Monoclinic Ta5VSn6 from first principles

Ta5VSn6 was modelled from VSn (P6/mmm; itself a constructed crystal) by replacing 83.3% of the V by Ta in an ordered pattern.

How was it computed?
Our DFT code relaxed the cell in r2SCAN, with our DFT code's soft PAW datasets, plane waves to 500 eV, Gaussian smearing of 0.1 eV. That geometry also served for GAM (VASP). A copy was also relaxed with PBEsol (our DFT code) and the machine-learned potential PET-MAD-S 1.6.

Computing times, on virtual CPUs of a shared AMD EPYC server
Method | k-points | One run
r2SCAN (our DFT code) | 7×7×7 | 1.8 min on 2 CPUs
PBEsol (our DFT code) | 7×7×7 | 66 s on 2 CPUs
GAM (VASP) | 7×7×7 | not given
PET-MAD-S 1.6 | n/a | under 1 s on 1 CPU
One run is the wall time to compute the 12-atom cell from scratch, at fixed geometry with those k-points, plus any analysis of its bands, orbitals and charges, which differs between methods.

GAM is a nonseparable gradient functional of the Minnesota family, made for molecules, including those with transition metals. The density of states is a broadened average over interpolated bands, and can be 20% or more from the value at the Fermi level itself.

Where are the atoms?
Monoclinic, C2/m (No. 12), with a = 11.431 Å, b = 9.549 Å, c = 5.723 Å, β = 120.0°
Ta 4i (0.2521, 0, 0.500), 2c (0, 0, 1/2), 2d (0, 1/2, 1/2), 2a (0, 0, 0)
V 2b (0, 1/2, 0)
Sn 4i (0.7462, 0, 0.001), 8j (0.0815, 0.252, 0.326)

What does the calculation predict?
Property | Method and value
Formation energy (eV/atom) | r2SCAN gives 0.018, PBEsol gives 0.003, PET-MAD-S 1.6 gives −0.013
Volume per atom (Å³) | r2SCAN gives 22.54, PBEsol gives 22.09, PET-MAD-S 1.6 gives 22.50
Bulk modulus (GPa) | PBEsol gives 130, PET-MAD-S 1.6 gives 117
Density of states within 0.4 eV of E_F (states/eV per atom) | r2SCAN gives 0.53, PBEsol gives 0.59, GAM gives 0.60
Shear modulus (GPa) | PBEsol gives 73, PET-MAD-S 1.6 gives 68
Debye temperature from elasticity (K) | PBEsol gives 311, PET-MAD-S 1.6 gives 301

It has no band gap in r2SCAN, and the states at the Fermi level are mainly Ta d and V d.

What is known of its stability?
At 0 K, r2SCAN finds no imaginary vibration at the zone centre. Its r2SCAN energy of mixing from VSn and TaSn in the P6/mmm structure is +10 meV/atom.